Relaxed structures: C2/m In2Si2O7(010) on Fm-3m PbTe(110)

3 cells of In2Si2O7(010) on 3 of PbTe(110), with [001] along [1-10]; the film is strained by +0.6% and −2.4% in the plane and +1.1% along its normal. The learned potential PET-MAD placed the film on the substrate, for up to three pairs of terminations. DFT then relaxed up to 6 Å on each side of the interface, with the rest of the substrate held and the rest of the film rigid, and the same atoms of each slab alone.

The interface (30 In, 105 O, 30 Pb, 30 Si and 30 Te atoms), relaxed in r2SCAN+rVV10:
225
Lattice="4.6017 0 0 0 19.5233 0 0 0 57.6" pbc="T T F"
Te 2.298 6.439 6.992
Te 2.298 12.946 6.992
Te 2.298 19.454 6.992
Pb 2.299 3.416 7.168
Pb 2.299 9.924 7.168
Pb 2.299 16.432 7.168
Pb 0 -0.002 9.099
Pb 0 6.506 9.099
Pb 0 13.014 9.099
Te 4.599 3.228 9.222
Te 4.599 9.736 9.222
Te 4.599 16.244 9.222
Te 2.301 0 11.633
Pb 2.301 3.254 11.633
Te 2.301 6.508 11.633
Pb 2.301 9.762 11.633
Te 2.301 13.015 11.633
Pb 2.301 16.269 11.633
Pb 0 0 13.934
Te 0 3.254 13.934
Pb 0 6.508 13.934
Te 0 9.762 13.934
Pb 0 13.015 13.934
Te 0 16.269 13.934
Te 2.301 0 16.234
Pb 2.301 3.254 16.234
Te 2.301 6.508 16.234
Pb 2.301 9.762 16.234
Te 2.301 13.015 16.234
Pb 2.301 16.269 16.234
Pb 0 0 18.535
Te 0 3.254 18.535
Pb 0 6.508 18.535
Te 0 9.762 18.535
Pb 0 13.015 18.535
Te 0 16.269 18.535
Te 2.301 0 20.836
Pb 2.301 3.254 20.836
Te 2.301 6.508 20.836
Pb 2.301 9.762 20.836
Te 2.301 13.015 20.836
Pb 2.301 16.269 20.836
Pb 0 0 23.137
Te 0 3.254 23.137
Pb 0 6.508 23.137
Te 0 9.762 23.137
Pb 0 13.015 23.137
Te 0 16.269 23.137
Pb 2.29 3.187 25.244
Te 2.296 0.029 25.318
Te 2.318 6.508 25.263
Pb 2.383 9.622 25.314
Pb 2.202 16.299 25.373
Te 2.274 13.017 25.815
Te 4.496 9.406 27.584
Te 4.433 17.07 27.644
Te 0.629 3.979 27.801
Pb 4.538 12.503 28.181
Pb 2.791 6.139 28.589
Pb 1.729 19.181 28.759
In 1.688 2.949 30.094
In 3.345 9.441 30.066
In 0.217 15.88 30.075
O 1.949 7.735 30.243
O 3.478 14.22 30.202
O 0.408 1.152 30.253
O 0.083 11.188 30.302
O 1.693 17.567 30.346
O 3.094 4.608 30.367
O 0.266 6.151 31.541
Si 4.108 1.047 31.611
O 2.904 2.154 31.634
Si 1.055 7.566 31.6
Si 1.004 11.286 31.629
O 1.831 12.664 31.619
Si 2.624 14.065 31.577
O 1.428 15.18 31.65
O 3.303 19.171 31.597
O 0.611 3.627 31.749
Si 4.053 4.763 31.67
O 4.459 8.664 31.674
O 2.18 10.146 31.656
O 3.783 16.659 31.736
Si 2.578 17.734 31.699
O 0.391 1.142 32.981
O 3.184 4.662 33.04
O 1.943 7.65 32.967
O 0.131 11.15 33.005
O 3.513 14.163 32.952
O 1.685 17.642 33.052
In 3.326 9.414 33.334
In 1.802 2.897 33.358
In 0.303 15.893 33.359
In 4.08 12.66 34.333
In 1.009 19.166 34.347
In 2.547 6.17 34.352
O 2.425 1.375 34.666
O 1.152 4.42 34.674
O 3.958 7.892 34.668
O 2.686 10.925 34.669
O 0.9 14.379 34.669
O 4.227 17.428 34.674
O 4.5 0.366 36.018
Si 3.33 1.479 36.021
O 4.087 2.903 36.024
Si 0.244 4.324 36.021
O 3.676 5.437 36.02
O 1.433 6.874 36.018
Si 0.262 7.987 36.021
O 1.019 9.41 36.024
Si 1.778 10.832 36.021
O 0.608 11.945 36.02
O 2.966 13.382 36.018
Si 1.796 14.494 36.021
O 2.553 15.918 36.024
Si 3.312 17.34 36.021
O 2.142 18.453 36.02
O 2.427 1.376 37.374
O 1.149 4.426 37.374
O 3.961 7.884 37.374
O 2.683 10.934 37.374
O 0.893 14.392 37.374
O 4.217 17.442 37.374
In 2.554 6.156 37.699
In 4.088 12.663 37.699
In 1.02 19.171 37.699
In 1.789 2.901 38.7
In 3.323 9.409 38.7
In 0.255 15.917 38.7
O 0.382 1.171 39.027
O 3.194 4.633 39.025
O 1.916 7.678 39.027
O 0.126 11.141 39.025
O 3.45 14.186 39.027
O 1.66 17.648 39.025
Si 4.079 1.071 40.38
O 2.909 2.183 40.379
O 0.666 3.62 40.377
Si 4.097 4.733 40.38
O 0.252 6.156 40.383
Si 1.011 7.578 40.38
O 4.443 8.691 40.379
O 2.2 10.128 40.377
Si 1.029 11.241 40.38
O 1.786 12.664 40.383
Si 2.545 14.086 40.38
O 1.375 15.199 40.379
O 3.733 16.636 40.377
Si 2.563 17.748 40.38
O 3.32 19.172 40.383
O 0.383 1.173 41.733
O 3.193 4.63 41.733
O 1.916 7.68 41.733
O 0.126 11.138 41.733
O 3.45 14.188 41.733
O 1.66 17.645 41.733
In 1.787 2.902 42.058
In 3.321 9.409 42.058
In 0.253 15.917 42.058
In 2.556 6.155 43.059
In 4.09 12.663 43.059
In 1.022 19.17 43.059
O 2.427 1.379 43.384
O 1.149 4.424 43.386
O 3.961 7.887 43.384
O 2.683 10.932 43.386
O 0.893 14.395 43.384
O 4.217 17.44 43.386
O 4.5 0.366 44.736
Si 3.33 1.479 44.738
O 4.087 2.903 44.742
Si 0.244 4.324 44.739
O 3.676 5.437 44.738
O 1.433 6.874 44.736
Si 0.262 7.987 44.738
O 1.019 9.41 44.742
Si 1.778 10.832 44.739
O 0.608 11.945 44.738
O 2.966 13.382 44.736
Si 1.796 14.494 44.738
O 2.553 15.918 44.742
Si 3.312 17.34 44.739
O 2.142 18.453 44.738
O 2.409 1.377 46.074
O 1.165 4.427 46.075
O 3.943 7.884 46.074
O 2.698 10.934 46.075
O 0.875 14.392 46.074
O 4.232 17.442 46.075
In 2.554 6.155 46.437
In 4.088 12.663 46.437
In 1.02 19.171 46.437
In 1.788 2.901 47.369
In 3.322 9.409 47.369
In 0.254 15.917 47.369
O 0.441 1.06 47.876
O 3.133 4.742 47.875
O 1.975 7.568 47.876
O 0.065 11.25 47.875
O 3.509 14.076 47.876
O 1.599 17.758 47.875
O 2.931 2.102 48.956
O 0.643 3.702 48.953
O 4.465 8.61 48.956
O 2.177 10.209 48.953
O 1.397 15.117 48.956
O 3.711 16.717 48.953
Si 4.133 1.039 49.235
Si 4.042 4.763 49.235
Si 1.065 7.547 49.235
Si 0.975 11.271 49.235
Si 2.599 14.055 49.235
Si 2.508 17.779 49.235
O 0.253 6.156 49.483
O 1.787 12.664 49.483
O 3.321 19.171 49.483
In 1.786 2.904 50.49
In 3.32 9.412 50.49
In 0.252 15.919 50.49
O 0.361 1.444 50.593
O 3.212 4.36 50.593
O 1.895 7.951 50.593
O 0.145 10.868 50.593
O 3.429 14.459 50.593
O 1.679 17.376 50.593

The strained slab of C2/m In2Si2O7(010) alone (30 In, 105 O and 30 Si atoms), relaxed in r2SCAN+rVV10:
165
Lattice="4.6017 0 0 0 19.5233 0 0 0 33.6" pbc="T T F"
O 0.365 1.443 6.584
O 3.223 4.367 6.584
O 1.899 7.951 6.585
O 0.156 10.875 6.585
O 3.432 14.459 6.585
O 1.69 17.383 6.585
In 1.794 2.905 6.685
In 3.328 9.413 6.685
In 0.26 15.921 6.685
O 0.26 6.159 7.699
O 1.794 12.667 7.699
O 3.328 19.175 7.699
Si 4.138 1.042 7.943
Si 4.052 4.768 7.943
Si 1.07 7.55 7.943
Si 0.984 11.275 7.943
Si 2.604 14.058 7.943
Si 2.518 17.783 7.943
O 2.93 2.103 8.22
O 0.659 3.708 8.22
O 4.464 8.611 8.22
O 2.192 10.214 8.22
O 1.396 15.119 8.22
O 3.726 16.722 8.22
O 0.437 1.066 9.31
O 3.151 4.745 9.31
O 1.971 7.574 9.31
O 0.083 11.252 9.311
O 3.505 14.082 9.31
O 1.617 17.76 9.31
In 1.794 2.905 9.809
In 3.328 9.413 9.809
In 0.26 15.921 9.809
In 2.562 6.159 10.742
In 4.096 12.667 10.742
In 1.028 19.174 10.742
O 2.416 1.382 11.105
O 1.172 4.428 11.105
O 3.95 7.89 11.105
O 2.706 10.936 11.105
O 0.882 14.398 11.105
O 4.24 17.444 11.105
O 4.508 0.37 12.44
Si 3.337 1.483 12.442
O 4.094 2.907 12.446
Si 0.252 4.328 12.443
O 3.683 5.441 12.441
O 1.44 6.878 12.44
Si 0.269 7.991 12.442
O 1.026 9.414 12.446
Si 1.786 10.836 12.443
O 0.616 11.949 12.441
O 2.974 13.386 12.44
Si 1.803 14.498 12.442
O 2.56 15.922 12.446
Si 3.32 17.344 12.443
O 2.15 18.457 12.441
O 2.434 1.38 13.796
O 1.157 4.43 13.796
O 3.968 7.888 13.796
O 2.691 10.938 13.796
O 0.9 14.396 13.796
O 4.225 17.446 13.796
In 2.561 6.16 14.12
In 4.095 12.667 14.12
In 1.027 19.175 14.12
In 1.796 2.905 15.121
In 3.33 9.413 15.121
In 0.262 15.921 15.121
O 0.389 1.175 15.449
O 3.201 4.637 15.446
O 1.923 7.682 15.449
O 0.134 11.145 15.446
O 3.457 14.19 15.449
O 1.667 17.652 15.446
Si 4.087 1.075 16.802
O 2.917 2.187 16.8
O 0.673 3.624 16.799
Si 4.104 4.737 16.801
O 0.259 6.16 16.805
Si 1.019 7.582 16.802
O 4.45 8.695 16.8
O 2.207 10.132 16.799
Si 1.036 11.245 16.801
O 1.793 12.668 16.805
Si 2.553 14.09 16.802
O 1.383 15.203 16.8
O 3.741 16.64 16.799
Si 2.57 17.752 16.801
O 3.327 19.176 16.805
O 0.39 1.177 18.155
O 3.201 4.634 18.155
O 1.924 7.684 18.155
O 0.133 11.142 18.155
O 3.458 14.192 18.155
O 1.667 17.649 18.155
In 1.794 2.906 18.479
In 3.328 9.414 18.479
In 0.26 15.921 18.479
In 2.563 6.159 19.48
In 4.097 12.667 19.48
In 1.029 19.174 19.48
O 2.434 1.383 19.805
O 1.156 4.428 19.808
O 3.968 7.891 19.805
O 2.69 10.936 19.808
O 0.9 14.399 19.805
O 4.224 17.444 19.808
O 4.508 0.37 21.158
Si 3.337 1.483 21.16
O 4.094 2.907 21.164
Si 0.252 4.328 21.16
O 3.683 5.441 21.159
O 1.44 6.878 21.158
Si 0.269 7.991 21.16
O 1.026 9.414 21.164
Si 1.786 10.836 21.16
O 0.616 11.949 21.159
O 2.974 13.386 21.158
Si 1.803 14.498 21.16
O 2.56 15.922 21.164
Si 3.32 17.344 21.16
O 2.15 18.457 21.159
O 2.416 1.381 22.495
O 1.172 4.431 22.497
O 3.95 7.888 22.495
O 2.706 10.938 22.497
O 0.882 14.396 22.495
O 4.24 17.446 22.497
In 2.561 6.159 22.858
In 4.095 12.667 22.858
In 1.027 19.175 22.858
In 1.795 2.905 23.79
In 3.329 9.413 23.79
In 0.262 15.921 23.79
O 0.449 1.064 24.297
O 3.14 4.746 24.297
O 1.982 7.572 24.297
O 0.073 11.254 24.297
O 3.516 14.08 24.297
O 1.607 17.762 24.297
O 2.938 2.106 25.378
O 0.65 3.706 25.375
O 4.472 8.614 25.378
O 2.184 10.213 25.375
O 1.405 15.121 25.378
O 3.718 16.721 25.375
Si 4.141 1.043 25.656
Si 4.05 4.768 25.656
Si 1.073 7.551 25.656
Si 0.982 11.275 25.656
Si 2.607 14.059 25.656
Si 2.516 17.783 25.656
O 0.26 6.16 25.904
O 1.794 12.668 25.904
O 3.328 19.175 25.904
In 1.794 2.908 26.911
In 3.327 9.416 26.911
In 0.26 15.923 26.911
O 0.368 1.448 27.015
O 3.22 4.364 27.014
O 1.902 7.955 27.015
O 0.152 10.872 27.014
O 3.436 14.463 27.015
O 1.686 17.38 27.014
